Relaxed structures: amorphous Mg0.5Si0.5O1.09N0.27 on 4H-SiC

The learned potential PET-MAD made the insulator by melting and quenching. DFT then relaxed each cell, the stacks only partly.

A periodic stack with two interfaces, and hydrogen caps where the channel is cut (C120H24Mg25N16O63Si145), relaxed in r2SCAN:
393
Lattice="9.2284 5.328 0 -9.2284 5.328 0 0 0 45.9821" pbc="T T T"
Si -1.539 2.649 0.032
Si 1.518 2.615 0.041
Si -4.606 2.661 -0.001
Si -6.175 5.27 -0.002
Si 6.141 5.294 0.025
Si -0.026 5.29 0.09
Si 3.016 5.252 0.061
Si 1.521 7.964 0.096
C -0.008 1.729 0.609
C -4.622 4.423 0.61
C 4.576 4.402 0.587
C -6.166 7.057 0.577
C -3.084 7.086 0.644
C -0.019 7.081 0.598
C 3.076 7.055 0.593
C 6.136 7.083 0.636
C -1.546 9.744 0.608
C -1.55 4.422 0.669
C 1.511 4.398 0.688
C 1.535 9.735 0.67
Si -0.002 1.762 2.503
Si -4.614 4.441 2.508
Si -1.542 4.441 2.532
Si 4.608 4.428 2.501
Si -6.15 7.09 2.493
Si -3.076 7.104 2.497
Si -0.013 7.104 2.508
Si 3.082 7.092 2.522
Si 6.151 7.101 2.516
Si -1.538 9.761 2.49
Si 1.535 9.768 2.531
Si 1.535 4.431 2.553
C -1.538 0.888 3.142
C 1.538 0.888 3.142
C -6.152 3.552 3.142
C -3.076 3.552 3.142
C 0 3.552 3.142
C 3.076 3.552 3.142
C 6.152 3.552 3.142
C -4.614 6.216 3.142
C -1.538 6.216 3.142
C 1.538 6.216 3.142
C 4.614 6.216 3.142
C 0 8.88 3.142
Si -1.538 0.888 5.036
Si 1.538 0.888 5.036
Si -6.152 3.552 5.036
Si -3.076 3.552 5.036
Si 0 3.552 5.036
Si 3.076 3.552 5.036
Si 6.152 3.552 5.036
Si -4.614 6.216 5.036
Si -1.538 6.216 5.036
Si 1.538 6.216 5.036
Si 4.614 6.216 5.036
Si 0 8.88 5.036
C -3.076 1.776 5.666
C 0 1.776 5.666
C 3.076 1.776 5.666
C -7.69 4.44 5.666
C -4.614 4.44 5.666
C -1.538 4.44 5.666
C 1.538 4.44 5.666
C 4.614 4.44 5.666
C 7.69 4.44 5.666
C -3.076 7.104 5.666
C 0 7.104 5.666
C 3.076 7.104 5.666
Si -3.076 1.776 7.554
Si 0 1.776 7.554
Si 3.076 1.776 7.554
Si -7.69 4.44 7.554
Si -4.614 4.44 7.554
Si -1.538 4.44 7.554
Si 1.538 4.44 7.554
Si 4.614 4.44 7.554
Si 7.69 4.44 7.554
Si -3.076 7.104 7.554
Si 0 7.104 7.554
Si 3.076 7.104 7.554
C 0 0 8.178
C -4.614 2.664 8.178
C -1.538 2.664 8.178
C 1.538 2.664 8.178
C 4.614 2.664 8.178
C -6.152 5.328 8.178
C -3.076 5.328 8.178
C 0 5.328 8.178
C 3.076 5.328 8.178
C 6.152 5.328 8.178
C -1.538 7.992 8.178
C 1.538 7.992 8.178
Si 0 0 10.071
Si -4.614 2.664 10.071
Si -1.538 2.664 10.071
Si 1.538 2.664 10.071
Si 4.614 2.664 10.071
Si -6.152 5.328 10.071
Si -3.076 5.328 10.071
Si 0 5.328 10.071
Si 3.076 5.328 10.071
Si 6.152 5.328 10.071
Si -1.538 7.992 10.071
Si 1.538 7.992 10.071
C -3.076 1.776 10.702
C 0 1.776 10.702
C 3.076 1.776 10.702
C -7.69 4.44 10.702
C -4.614 4.44 10.702
C -1.538 4.44 10.702
C 1.538 4.44 10.702
C 4.614 4.44 10.702
C 7.69 4.44 10.702
C -3.076 7.104 10.702
C 0 7.104 10.702
C 3.076 7.104 10.702
H -3.076 1.776 11.772
H 0 1.776 11.772
H 3.076 1.776 11.772
H -7.69 4.44 11.772
H -4.614 4.44 11.772
H -1.538 4.44 11.772
H 1.538 4.44 11.772
H 4.614 4.44 11.772
H 7.69 4.44 11.772
H -3.076 7.104 11.772
H 0 7.104 11.772
H 3.076 7.104 11.772
H -3.076 1.776 15.632
H 0 1.776 15.632
H 3.076 1.776 15.632
H -7.69 4.44 15.632
H -4.614 4.44 15.632
H -1.538 4.44 15.632
H 1.538 4.44 15.632
H 4.614 4.44 15.632
H 7.69 4.44 15.632
H -3.076 7.104 15.632
H 0 7.104 15.632
H 3.076 7.104 15.632
C -3.076 1.776 16.702
C 0 1.776 16.702
C 3.076 1.776 16.702
C -7.69 4.44 16.702
C -4.614 4.44 16.702
C -1.538 4.44 16.702
C 1.538 4.44 16.702
C 4.614 4.44 16.702
C 7.69 4.44 16.702
C -3.076 7.104 16.702
C 0 7.104 16.702
C 3.076 7.104 16.702
Si 0 0 17.333
Si -4.614 2.664 17.333
Si -1.538 2.664 17.333
Si 1.538 2.664 17.333
Si 4.614 2.664 17.333
Si -6.152 5.328 17.333
Si -3.076 5.328 17.333
Si 0 5.328 17.333
Si 3.076 5.328 17.333
Si 6.152 5.328 17.333
Si -1.538 7.992 17.333
Si 1.538 7.992 17.333
C 0 0 19.227
C -4.614 2.664 19.227
C -1.538 2.664 19.227
C 1.538 2.664 19.227
C 4.614 2.664 19.227
C -6.152 5.328 19.227
C -3.076 5.328 19.227
C 0 5.328 19.227
C 3.076 5.328 19.227
C 6.152 5.328 19.227
C -1.538 7.992 19.227
C 1.538 7.992 19.227
Si -3.076 1.776 19.85
Si 0 1.776 19.85
Si 3.076 1.776 19.85
Si -7.69 4.44 19.85
Si -4.614 4.44 19.85
Si -1.538 4.44 19.85
Si 1.538 4.44 19.85
Si 4.614 4.44 19.85
Si 7.69 4.44 19.85
Si -3.076 7.104 19.85
Si 0 7.104 19.85
Si 3.076 7.104 19.85
C -3.076 1.776 21.738
C 0 1.776 21.738
C 3.076 1.776 21.738
C -7.69 4.44 21.738
C -4.614 4.44 21.738
C -1.538 4.44 21.738
C 1.538 4.44 21.738
C 4.614 4.44 21.738
C 7.69 4.44 21.738
C -3.076 7.104 21.738
C 0 7.104 21.738
C 3.076 7.104 21.738
Si -1.538 0.888 22.369
Si 1.538 0.888 22.369
Si -6.152 3.552 22.369
Si -3.076 3.552 22.369
Si 0 3.552 22.369
Si 3.076 3.552 22.369
Si 6.152 3.552 22.369
Si -4.614 6.216 22.369
Si -1.538 6.216 22.369
Si 1.538 6.216 22.369
Si 4.614 6.216 22.369
Si 0 8.88 22.369
C -1.538 0.888 24.262
C 1.538 0.888 24.262
C -6.152 3.552 24.262
C -3.076 3.552 24.262
C 0 3.552 24.262
C 3.076 3.552 24.262
C 6.152 3.552 24.262
C -4.614 6.216 24.262
C -1.538 6.216 24.262
C 1.538 6.216 24.262
C 4.614 6.216 24.262
C 0 8.88 24.262
Si -3.074 1.779 24.85
Si 0.015 1.778 24.877
Si 3.084 1.781 24.917
Si -4.611 4.441 24.897
Si -1.534 4.437 24.886
Si 1.535 4.449 24.926
Si 7.701 4.446 24.855
Si 4.588 4.452 24.91
Si -3.078 7.105 24.893
Si 0.003 7.114 24.892
Si 3.085 7.106 24.925
Si 1.539 9.767 24.858
C -3.044 1.795 26.698
C -7.678 4.464 26.711
C 7.718 4.483 26.714
C 0.063 1.795 26.759
C -1.536 4.434 26.784
C -4.592 4.463 26.792
C 1.505 4.483 26.841
C 4.552 4.489 26.815
C -3.067 7.124 26.785
C 0.006 7.155 26.788
C 3.107 7.151 26.845
C 3.108 1.8 26.852
Si -1.488 2.632 27.308
Si -9.185 5.348 27.347
Si 6.152 5.352 27.272
Si 4.642 2.72 27.43
Si -6.144 5.317 27.382
Si -3.062 5.335 27.401
Si -0.062 5.381 27.432
Si -1.544 8.064 27.36
Si 1.562 8.062 27.393
Si -4.518 2.697 27.45
Si 1.571 2.708 27.471
Si 2.965 5.414 27.598
O -1.461 2.295 28.95
O -6.296 5.075 28.985
O -8.946 5.337 29.017
O -2.942 5.264 29.032
N 6.22 5.34 28.989
O -1.75 8.306 28.979
N -4.171 2.608 29.139
O 1.588 2.721 29.102
O 4.838 2.956 29.085
N -0.263 5.684 29.153
N 1.534 8.15 29.175
N 2.547 5.616 29.35
Si 6.195 3.747 29.643
Si 6.355 6.927 29.581
Si -7.643 4.526 29.817
Si 1.07 6.537 29.809
Si -1.733 5.612 30.092
Mg 3.422 7.375 30.072
Mg 0.247 1.792 30.162
Mg 2.487 3.768 30.578
O -2.211 6.771 31.024
O -2.621 1.733 31.139
O -1.617 4.243 31.06
O 6.095 4.061 31.201
Mg -3.596 3.583 31.314
O 0.787 6.881 31.343
N -7.556 5.015 31.363
O 3.964 7.779 31.869
N 0.653 2.81 31.994
O 3.786 3.366 32.255
Si -0.683 3.768 32.395
Si 5.203 4.048 32.547
Mg -5.987 4.851 32.723
O -4.009 4.933 32.693
Mg 0.81 0.756 32.818
N 2.32 5.677 32.89
Mg 6.904 6.528 32.919
Mg -2.589 6.638 32.864
Si 0.738 6.505 33.002
Si 3.669 6.637 33.008
O -0.301 5.19 33.133
O 5.059 5.635 33.076
O 8.237 5.189 33.187
O -0.653 7.714 33.207
O -1.817 3.05 33.387
Mg 2.133 3.675 33.434
O -2.962 8.694 33.597
Si -1.291 9.071 33.889
N -7.026 5.759 34.245
Mg -3.097 4.253 34.279
O 3.719 7.574 34.373
O 1.116 7.053 34.634
O -2.413 6.116 34.747
O 2.251 2.981 35.278
Si -6.411 6.77 35.455
Si 2.525 7.267 35.494
N -0.866 9.133 35.516
O -4.775 6.926 35.61
Mg -8.13 4.731 35.662
Mg -0.707 6.877 35.668
O -3.752 4.555 36.123
Si -3.383 6.258 36.079
O 2.983 5.971 36.31
O 0.026 5.153 36.355
O 2.246 8.578 36.381
Mg 1.991 4.304 36.735
O -6.91 6.055 36.888
Si -1.24 9.752 37.083
Mg 4.668 5.567 37.278
N -2.446 6.811 37.294
O -0.336 0.463 37.396
O 5.41 7.509 37.445
O 6.522 4.992 37.466
Si -3.563 3.77 37.582
O -1.928 3.772 37.837
Mg -6.352 4.333 37.823
Si -0.505 4.619 37.773
O 3.634 3.966 37.9
O -0.616 8.55 38.039
Mg -2.013 1.498 38.23
O 0.632 3.541 38.208
Mg 1.15 1.534 38.289
Si -1.429 7.212 38.548
O -4.542 4.591 38.554
O -0.499 5.865 38.838
Si 3.552 3.423 39.419
O -7.083 4.525 39.59
N 2.388 2.275 39.809
O -4.325 7.846 39.921
O -1.007 2.219 39.951
Mg -5.44 6.046 39.984
O -1.802 7.631 40.069
O 3.694 4.906 40.248
O 5.737 6.755 40.164
Mg 0.729 3.244 40.416
O 3.151 7.524 40.637
Si 4.273 6.317 40.787
Si -6.524 3.777 40.884
Si -3.077 7.92 40.98
Si -2.147 1.974 41.07
O -5.3 4.675 41.432
O 6.157 3.914 41.858
O -2.644 3.267 41.972
O -3.201 6.694 42.065
O 0.892 4.196 42.17
O 7.471 6.214 42.156
O 1.666 9.084 42.178
O 4.434 6.171 42.395
Mg -4.461 4.538 43.142
Mg 4.79 4.341 43.212
Mg 7.665 4.513 43.154
Mg -1.527 4.325 43.269
Mg -3.007 1.751 43.459
Mg 3.07 7.028 43.46
Si 1.334 4.257 43.686
Si -3.08 7.063 43.703
Si 1.508 9.604 43.718
N -4.513 7.887 44.194
N -1.696 7.942 44.166
N 0.153 10.377 44.228
O -4.637 2.696 44.309
O -6.295 5.002 44.286
O 2.71 5.166 44.255
N -3.024 5.406 44.259
O -1.609 2.736 44.416
O 1.527 2.821 44.385
O 0.083 5.09 44.398
O 6.102 5.334 44.376
O 1.663 8.046 44.404
Si -4.614 7.933 45.881
Si -1.574 7.976 45.855
Si -0.002 10.596 45.911
Si -3.067 5.323 45.971

A periodic stack with two interfaces, and hydrogen caps where the channel is cut (C120H24Mg25N16O63Si145), relaxed in r2SCAN:
393
Lattice="9.2284 5.328 0 -9.2284 5.328 0 0 0 45.7965" pbc="T T T"
Si -1.546 2.637 0.011
Si 3.087 5.303 0.016
Si 4.622 7.93 0.005
Si -3.053 5.247 0.068
Si 6.16 5.293 0.109
Si -1.532 7.981 0.105
C 0.009 1.747 0.545
C 1.528 9.744 0.545
C -4.614 4.399 0.613
C 1.53 4.426 0.599
C 4.624 4.394 0.625
C -6.157 7.086 0.617
C -3.074 7.055 0.602
C 0.008 7.073 0.572
C 3.064 7.089 0.613
C -1.532 4.398 0.674
C 6.163 7.068 0.651
C -1.534 9.748 0.697
Si 0.006 1.77 2.484
Si 3.073 1.777 2.499
Si -4.615 4.431 2.512
Si -1.533 4.433 2.533
Si 1.534 4.438 2.491
Si 4.613 4.427 2.517
Si -3.08 7.093 2.517
Si 0.009 7.094 2.493
Si 3.069 7.104 2.501
Si 6.154 7.1 2.531
Si 1.535 9.763 2.479
Si -1.534 9.768 2.555
C -1.538 0.888 3.142
C 1.538 0.888 3.142
C -6.152 3.552 3.142
C -3.076 3.552 3.142
C 0 3.552 3.142
C 3.076 3.552 3.142
C 6.152 3.552 3.142
C -4.614 6.216 3.142
C -1.538 6.216 3.142
C 1.538 6.216 3.142
C 4.614 6.216 3.142
C 0 8.88 3.142
Si -1.538 0.888 5.036
Si 1.538 0.888 5.036
Si -6.152 3.552 5.036
Si -3.076 3.552 5.036
Si 0 3.552 5.036
Si 3.076 3.552 5.036
Si 6.152 3.552 5.036
Si -4.614 6.216 5.036
Si -1.538 6.216 5.036
Si 1.538 6.216 5.036
Si 4.614 6.216 5.036
Si 0 8.88 5.036
C -3.076 1.776 5.666
C 0 1.776 5.666
C 3.076 1.776 5.666
C -7.69 4.44 5.666
C -4.614 4.44 5.666
C -1.538 4.44 5.666
C 1.538 4.44 5.666
C 4.614 4.44 5.666
C 7.69 4.44 5.666
C -3.076 7.104 5.666
C 0 7.104 5.666
C 3.076 7.104 5.666
Si -3.076 1.776 7.554
Si 0 1.776 7.554
Si 3.076 1.776 7.554
Si -7.69 4.44 7.554
Si -4.614 4.44 7.554
Si -1.538 4.44 7.554
Si 1.538 4.44 7.554
Si 4.614 4.44 7.554
Si 7.69 4.44 7.554
Si -3.076 7.104 7.554
Si 0 7.104 7.554
Si 3.076 7.104 7.554
C 0 0 8.178
C -4.614 2.664 8.178
C -1.538 2.664 8.178
C 1.538 2.664 8.178
C 4.614 2.664 8.178
C -6.152 5.328 8.178
C -3.076 5.328 8.178
C 0 5.328 8.178
C 3.076 5.328 8.178
C 6.152 5.328 8.178
C -1.538 7.992 8.178
C 1.538 7.992 8.178
Si 0 0 10.071
Si -4.614 2.664 10.071
Si -1.538 2.664 10.071
Si 1.538 2.664 10.071
Si 4.614 2.664 10.071
Si -6.152 5.328 10.071
Si -3.076 5.328 10.071
Si 0 5.328 10.071
Si 3.076 5.328 10.071
Si 6.152 5.328 10.071
Si -1.538 7.992 10.071
Si 1.538 7.992 10.071
C -3.076 1.776 10.702
C 0 1.776 10.702
C 3.076 1.776 10.702
C -7.69 4.44 10.702
C -4.614 4.44 10.702
C -1.538 4.44 10.702
C 1.538 4.44 10.702
C 4.614 4.44 10.702
C 7.69 4.44 10.702
C -3.076 7.104 10.702
C 0 7.104 10.702
C 3.076 7.104 10.702
H -3.076 1.776 11.772
H 0 1.776 11.772
H 3.076 1.776 11.772
H -7.69 4.44 11.772
H -4.614 4.44 11.772
H -1.538 4.44 11.772
H 1.538 4.44 11.772
H 4.614 4.44 11.772
H 7.69 4.44 11.772
H -3.076 7.104 11.772
H 0 7.104 11.772
H 3.076 7.104 11.772
H -3.076 1.776 15.632
H 0 1.776 15.632
H 3.076 1.776 15.632
H -7.69 4.44 15.632
H -4.614 4.44 15.632
H -1.538 4.44 15.632
H 1.538 4.44 15.632
H 4.614 4.44 15.632
H 7.69 4.44 15.632
H -3.076 7.104 15.632
H 0 7.104 15.632
H 3.076 7.104 15.632
C -3.076 1.776 16.702
C 0 1.776 16.702
C 3.076 1.776 16.702
C -7.69 4.44 16.702
C -4.614 4.44 16.702
C -1.538 4.44 16.702
C 1.538 4.44 16.702
C 4.614 4.44 16.702
C 7.69 4.44 16.702
C -3.076 7.104 16.702
C 0 7.104 16.702
C 3.076 7.104 16.702
Si 0 0 17.333
Si -4.614 2.664 17.333
Si -1.538 2.664 17.333
Si 1.538 2.664 17.333
Si 4.614 2.664 17.333
Si -6.152 5.328 17.333
Si -3.076 5.328 17.333
Si 0 5.328 17.333
Si 3.076 5.328 17.333
Si 6.152 5.328 17.333
Si -1.538 7.992 17.333
Si 1.538 7.992 17.333
C 0 0 19.227
C -4.614 2.664 19.227
C -1.538 2.664 19.227
C 1.538 2.664 19.227
C 4.614 2.664 19.227
C -6.152 5.328 19.227
C -3.076 5.328 19.227
C 0 5.328 19.227
C 3.076 5.328 19.227
C 6.152 5.328 19.227
C -1.538 7.992 19.227
C 1.538 7.992 19.227
Si -3.076 1.776 19.85
Si 0 1.776 19.85
Si 3.076 1.776 19.85
Si -7.69 4.44 19.85
Si -4.614 4.44 19.85
Si -1.538 4.44 19.85
Si 1.538 4.44 19.85
Si 4.614 4.44 19.85
Si 7.69 4.44 19.85
Si -3.076 7.104 19.85
Si 0 7.104 19.85
Si 3.076 7.104 19.85
C -3.076 1.776 21.738
C 0 1.776 21.738
C 3.076 1.776 21.738
C -7.69 4.44 21.738
C -4.614 4.44 21.738
C -1.538 4.44 21.738
C 1.538 4.44 21.738
C 4.614 4.44 21.738
C 7.69 4.44 21.738
C -3.076 7.104 21.738
C 0 7.104 21.738
C 3.076 7.104 21.738
Si -1.538 0.888 22.369
Si 1.538 0.888 22.369
Si -6.152 3.552 22.369
Si -3.076 3.552 22.369
Si 0 3.552 22.369
Si 3.076 3.552 22.369
Si 6.152 3.552 22.369
Si -4.614 6.216 22.369
Si -1.538 6.216 22.369
Si 1.538 6.216 22.369
Si 4.614 6.216 22.369
Si 0 8.88 22.369
C -1.538 0.888 24.262
C 1.538 0.888 24.262
C -6.152 3.552 24.262
C -3.076 3.552 24.262
C 0 3.552 24.262
C 3.076 3.552 24.262
C 6.152 3.552 24.262
C -4.614 6.216 24.262
C -1.538 6.216 24.262
C 1.538 6.216 24.262
C 4.614 6.216 24.262
C 0 8.88 24.262
Si -3.08 1.778 24.923
Si -0.008 1.778 24.893
Si 3.076 1.78 24.878
Si -7.683 4.443 24.898
Si -4.619 4.438 24.914
Si -1.544 4.45 24.907
Si 1.534 4.448 24.903
Si 4.611 4.441 24.886
Si 7.7 4.448 24.908
Si -3.071 7.111 24.895
Si 0 7.104 24.869
Si 3.083 7.105 24.877
C 3.073 1.809 26.742
C 0.001 7.126 26.731
C 3.085 7.109 26.729
C -3.085 1.791 26.821
C -0.019 1.812 26.773
C 4.604 4.449 26.774
C -7.673 4.457 26.796
C -4.626 4.455 26.818
C -1.557 4.49 26.834
C 1.519 4.477 26.846
C 7.721 4.471 26.821
C -3.058 7.147 26.797
Si 1.563 7.987 27.344
Si 0.042 0.047 27.428
Si -1.561 2.703 27.436
Si 1.525 2.686 27.373
Si 4.609 2.69 27.367
Si 6.151 5.317 27.431
Si -6.15 5.372 27.436
Si -3.124 5.376 27.422
Si -0.026 5.393 27.415
Si 3.09 5.358 27.391
Si -1.495 8.03 27.405
Si 4.578 7.994 27.51
O 1.491 2.564 29.015
O 6.085 5.196 29.029
N 1.566 7.708 29.046
O -4.603 7.926 29.049
O -1.214 7.985 29.046
O 0.331 0.192 29.057
O -1.645 2.826 29.065
O 3.152 5.445 29.069
O -3.34 5.537 29.08
O -0.164 5.613 29.138
N -6.148 5.68 29.177
N 4.42 7.844 29.195
Si 1.568 1.056 29.721
Si 3.036 7.045 29.736
Si 0.074 7.242 29.719
Si -4.635 6.356 29.77
Mg 6.248 6.94 29.929
Mg -1.139 4.255 30.271
Mg 4.608 4.481 30.268
O 1.436 1.338 31.295
O 5.07 6.13 31.312
O 2.593 6.715 31.263
O 0.13 7.346 31.318
N -4.559 6.556 31.383
O -1.728 1.358 31.59
O 3.904 3.807 32.099
O -0.649 3.898 32.093
Mg 2.967 2.029 32.306
Mg -0.113 1.989 32.414
O -2.052 6.026 32.442
Si 6.193 6.303 32.444
Si 1.398 6.987 32.385
Si -3.638 6.298 32.748
O 6.291 4.813 33.159
Si -0.813 5.127 33.2
Mg -5.074 3.295 33.329
Si 4.935 3.944 33.323
O 2.083 8.166 33.271
N 0.798 5.761 33.4
O -3.428 2.129 33.525
O -4.507 5.252 33.631
O -3.771 7.728 33.729
O 1.93 2.477 33.976
O -0.432 1.571 34.373
Mg 2.057 4.414 34.478
N -1.546 4.662 34.645
O 4.212 4.452 34.706
Mg -2.005 2.667 34.839
O -7.444 5.333 34.928
Si 1.063 1.469 35.039
O -5.409 3.346 35.197
Mg 1.781 8.679 35.199
Mg -5.487 5.549 35.423
Mg -3.732 8.241 35.782
Si -2.137 5.463 35.983
O -2.199 7.116 36.288
O -3.691 4.923 36.353
O -5.31 7.305 36.492
Si -4.609 3.404 36.594
Mg 4.239 5.269 36.578
N 1.191 1.999 36.651
O -3.058 2.583 36.657
O 2.421 4.387 36.681
Si 2.586 2.767 37.108
O -1.066 5.048 37.161
O 3.916 7.197 37.2
N 1.069 8.003 37.242
O -5.844 4.376 37.376
O 5.445 3.975 37.476
Mg -0.953 8.23 37.584
O 7.825 6.077 37.734
Mg 1.308 5.82 37.955
Si -2.436 1.903 38.08
Si 2.067 9.01 38.203
Mg 0.393 1.15 38.287
Mg -4.125 7.312 38.433
Si -1.457 4.795 38.713
O 3.045 2.601 38.77
O -1.59 3.14 38.846
Si 3.976 7.046 38.873
N -7.923 4.805 39.25
N 3.032 5.679 39.206
N 5.6 6.833 39.183
N -2.883 5.509 39.277
Mg 5.237 4.824 39.401
O -0.086 5.375 39.395
O 3.133 8.359 39.384
O -1.086 8.739 39.712
O 0.703 2.469 39.772
O -3.648 8.372 40.076
Si 2.206 2.558 40.238
Si 0.087 9.819 40.403
Mg -6.052 4.774 40.628
Mg -1.032 2.375 40.694
Si -2.248 8.263 40.836
O -0.665 0.477 40.877
Si 2.871 5.49 40.886
Si -2.812 5.364 40.974
O 2.341 3.905 41.217
O -6.464 6.701 41.182
Mg -0.194 5.874 41.283
O 4.383 5.541 41.452
N -2.011 6.791 41.593
N -1.702 4.15 41.737
O -4.277 5.241 41.661
O 0.529 8.84 41.689
N 1.705 6.325 41.836
O 7.013 4.061 42.067
O 3.064 8.738 42.056
Si 1.728 7.943 42.409
Mg -6.202 7.011 43.116
Mg -4.81 4.147 43.189
Mg 1.659 4.592 43.224
Mg 4.672 6.099 43.227
Mg -3.003 6.987 43.32
Si -1.518 4.251 43.428
Si 7.55 4.383 43.537
N -0.185 5.104 44.01
O 1.69 2.737 44.087
O -2.921 5.115 44.144
O 8.88 5.134 44.106
O -4.583 7.788 44.102
O 1.478 7.944 44.053
O -1.639 2.779 44.163
O 6.275 5.235 44.208
O 3.185 5.288 44.203
O -6.024 5.355 44.153
O 4.708 7.837 44.183
O -1.675 8.198 44.24
Si 1.56 2.661 45.714
Si -0.028 5.277 45.712
Si -4.627 7.942 45.741
Si 1.539 7.96 45.688
Si -6.145 5.316 45.766
Si -0.031 10.616 45.758
